Relaxed surfaces of InTaF6 (Fm-3m)

Miller indices refer to the conventional cell with roughly a = 9.4 Å. A slab's termination, or an adsorbate's site, needn't be the most stable one. Unless it was free, the lattice is the bulk crystal's, which may come from another functional.

A (100) slab (18 F, 3 In and 3 Ta atoms), relaxed in r2SCAN+rVV10:
24
Lattice="6.5776 0 0 0 6.5776 0 0 0 28.0188" pbc="T T F"
F 0 0 7.624
Ta 0 0 9.494
In 3.289 3.289 9.459
F 1.353 1.353 9.552
F 5.225 1.353 9.552
F 1.353 5.225 9.552
F 5.225 5.225 9.552
F 0 0 11.415
F 3.289 3.289 12.088
In 0 0 14.009
F 1.945 1.945 14.009
F 4.632 1.945 14.009
Ta 3.289 3.289 14.009
F 1.945 4.632 14.009
F 4.632 4.632 14.009
F 3.289 3.289 15.931
F 0 0 16.604
Ta 0 0 18.524
F 1.353 1.353 18.467
F 5.225 1.353 18.467
F 1.353 5.225 18.467
F 5.225 5.225 18.467
In 3.289 3.289 18.56
F 0 0 20.395

A (210) slab (30 F, 5 In and 5 Ta atoms), relaxed in r2SCAN+rVV10 with the first 20 atoms held:
40
Lattice="9.3021 0 0 -4.6511 10.4001 0 0 0 26.6338" pbc="T T F"
F -2.743 6.24 11.237
In 0 6.24 11.237
F 2.743 6.24 11.237
Ta 4.651 6.24 11.237
F 4.651 0.853 11.61
F 4.651 7.947 12.09
F 0 8.693 12.463
F 4.651 5.387 12.944
In 0 0 13.317
F 2.743 0 13.317
Ta 4.651 0 13.317
F 6.559 0 13.317
F 0 5.013 13.69
F 4.651 1.707 14.17
F 0 2.453 14.543
F 0 9.547 15.024
Ta 0 4.16 15.397
F 1.908 4.16 15.397
In 4.651 4.16 15.397
F 7.394 4.16 15.397
F 0 1.678 8.111
F 0 4.296 8.882
In 4.651 2.288 9.401
F 4.651 6.935 9.501
Ta 0 2.604 9.736
F 1.922 2.596 9.79
F 7.38 2.596 9.79
F 4.651 4.432 10.498
F 0 0.998 10.777
F 0 3.613 11.384
F 4.651 6.787 15.25
F 4.651 9.402 15.856
F 0 5.968 16.136
F -2.729 7.804 16.844
F 2.729 7.804 16.844
Ta 4.651 7.796 16.898
F 0 3.465 17.133
In 0 8.112 17.232
F 4.651 6.104 17.752
F 4.651 8.722 18.523

A (320) slab (48 F, 8 In and 8 Ta atoms), relaxed in r2SCAN+rVV10 with the first 32 atoms held:
64
Lattice="9.3021 0 0 -4.6511 16.7696 0 0 0 27.1055" pbc="T T F"
F 4.651 1.059 11.32
F 4.651 14.488 11.386
In 0 6.45 11.618
F 2.743 6.45 11.618
Ta 4.651 6.45 11.618
F 6.559 6.45 11.618
F 0 15.182 11.849
F 4.651 11.841 11.916
F 0 11.378 12.61
F 4.651 8.038 12.676
In 0 0 12.908
F 2.743 0 12.908
Ta 4.651 0 12.908
F 6.559 0 12.908
F 0 8.732 13.139
F 4.651 5.391 13.206
F 0 4.928 13.9
F 4.651 1.588 13.966
F -1.908 10.32 14.198
Ta 0 10.32 14.198
F 1.908 10.32 14.198
In 4.651 10.32 14.198
F 0 2.282 14.429
F 0 15.711 14.496
F 4.651 15.248 15.19
F 0 11.908 15.256
Ta 0 3.87 15.488
F 1.908 3.87 15.488
In 4.651 3.87 15.488
F 7.394 3.87 15.488
F 4.651 12.602 15.719
F 0 9.261 15.786
F 0 2.341 7.935
F 4.651 13.956 8.762
F 0 4.837 9.04
In 4.651 2.787 9.288
F 4.651 11.322 9.291
Ta 0 3.047 9.666
F 1.923 3.034 9.717
F 7.379 3.034 9.717
F 4.651 7.341 9.976
Ta 4.651 12.896 10.307
F -2.723 12.914 10.396
F 2.723 12.914 10.396
F 0 1.326 10.497
In 0 12.918 10.457
F 4.651 4.741 10.666
F 0 3.841 11.43
F 4.651 6.479 15.676
F 0 5.579 16.439
F 4.651 8.994 16.609
In 0 14.171 16.648
F -2.723 14.175 16.709
F 2.723 14.175 16.709
Ta 4.651 14.194 16.799
F 0 2.979 17.129
F 2.728 7.285 17.388
Ta 4.651 7.273 17.439
F 6.574 7.285 17.388
In 0 7.533 17.817
F 4.651 15.767 17.814
F 4.651 5.483 18.066
F 4.651 13.134 18.344
F 4.651 7.978 19.171

A (110) slab (24 F, 4 In and 4 Ta atoms), relaxed in r2SCAN+rVV10 with the first 12 atoms held:
32
Lattice="6.5776 0 0 0 9.3021 0 0 0 27.4652" pbc="T T F"
In 0 0 12.088
F 0 2.743 12.088
Ta 0 4.651 12.088
F 0 6.559 12.088
F 1.349 4.651 13.438
F 5.228 4.651 13.438
F 1.939 0 14.028
F 4.638 0 14.028
Ta 3.289 0 15.377
F 3.289 1.908 15.377
In 3.289 4.651 15.377
F 3.289 7.394 15.377
F 1.933 0 7.724
F 4.644 0 7.724
Ta 3.289 0 9.012
In 3.289 4.651 9.003
F 3.289 1.924 9.102
F 3.289 7.378 9.102
F 1.957 0 10.41
F 4.621 0 10.41
F 1.362 4.651 10.723
F 5.215 4.651 10.723
F 1.926 0 16.743
F 4.651 0 16.743
F 1.332 4.651 17.055
F 5.246 4.651 17.055
F 0 2.727 18.363
F 0 6.575 18.363
In 0 0 18.462
Ta 0 4.651 18.453
F 1.355 4.651 19.741
F 5.222 4.651 19.741

A (100) slab (30 F, 5 In and 5 Ta atoms), relaxed in r2SCAN+rVV10 with the first 10 atoms held:
40
Lattice="6.5776 0 0 0 6.5776 0 0 0 37.3209" pbc="T T F"
F 3.289 3.289 15.918
F 0 0 16.752
Ta 0 0 18.66
F 1.349 1.349 18.66
F 5.228 1.349 18.66
In 3.289 3.289 18.66
F 1.349 5.228 18.66
F 5.228 5.228 18.66
F 0 0 20.569
F 3.289 3.289 21.403
F 0 0 7.777
In 3.289 3.289 9.519
Ta 0 0 9.647
F 1.351 1.351 9.71
F 5.226 1.351 9.71
F 1.351 5.226 9.71
F 5.226 5.226 9.71
F 0 0 11.574
F 3.289 3.289 12.077
F 1.944 1.944 13.985
F 4.633 1.944 13.985
Ta 3.289 3.289 14.008
F 1.944 4.633 13.985
F 4.633 4.633 13.985
In 0 0 14.09
In 0 0 23.231
F 1.944 1.944 23.336
F 4.633 1.944 23.336
Ta 3.289 3.289 23.313
F 1.944 4.633 23.336
F 4.633 4.633 23.336
F 3.289 3.289 25.244
F 0 0 25.747
F 1.351 1.351 27.611
F 5.226 1.351 27.611
F 1.351 5.226 27.611
F 5.226 5.226 27.611
Ta 0 0 27.674
In 3.289 3.289 27.802
F 0 0 29.544

A (210) slab (48 F, 8 In and 8 Ta atoms), relaxed in r2SCAN+rVV10 with the first 20 atoms held:
64
Lattice="9.3021 0 0 -4.6511 10.4001 0 0 0 32.8739" pbc="T T F"
F 0 5.013 13.69
F 4.651 1.707 14.17
F 0 2.453 14.543
F 0 9.547 15.024
Ta 0 4.16 15.397
F 1.908 4.16 15.397
In 4.651 4.16 15.397
F 7.394 4.16 15.397
F 4.651 9.173 15.77
F 0 5.867 16.25
F 4.651 6.613 16.623
F 0 3.307 17.104
F -2.743 8.32 17.477
In 0 8.32 17.477
F 2.743 8.32 17.477
Ta 4.651 8.32 17.477
F 4.651 2.933 17.85
F 4.651 10.027 18.33
F 4.651 0.373 18.704
F 4.651 7.467 19.184
F 0 1.51 8.217
F 0 4.134 8.975
In 4.651 2.521 9.718
F 4.651 5.545 9.743
Ta 0 2.447 9.829
F 1.913 2.452 9.925
F 7.389 2.452 9.925
F 0 0.838 10.879
In 0 5.983 11.33
F 4.651 7.744 11.405
F 0 3.457 11.489
F 4.651 0.871 11.6
Ta 4.651 5.874 11.605
F 2.744 5.806 11.651
F 6.558 5.806 11.651
F 4.651 3.931 11.801
F 0 8.707 12.475
F 2.745 0.032 13.299
Ta 4.651 0.001 13.326
F 6.557 0.032 13.299
In 4.651 10.299 13.286
F 4.651 6.036 13.511
F 0 6.444 19.363
Ta 4.651 2.079 19.548
F 2.745 2.048 19.575
F 6.557 2.048 19.575
In 0 2.181 19.588
F 4.651 3.773 20.398
F 0 8.549 21.073
F -1.907 6.674 21.223
F 1.907 6.674 21.223
F 4.651 1.209 21.273
Ta 0 6.606 21.269
F 4.651 9.023 21.385
F 0 4.736 21.469
In 4.651 6.498 21.544
F 0 1.242 21.995
F -2.738 10.028 22.949
F 2.738 10.028 22.949
Ta 4.651 10.033 23.045
F 0 6.935 23.131
In 0 9.959 23.156
F 4.651 8.346 23.899
F 0 0.57 24.657
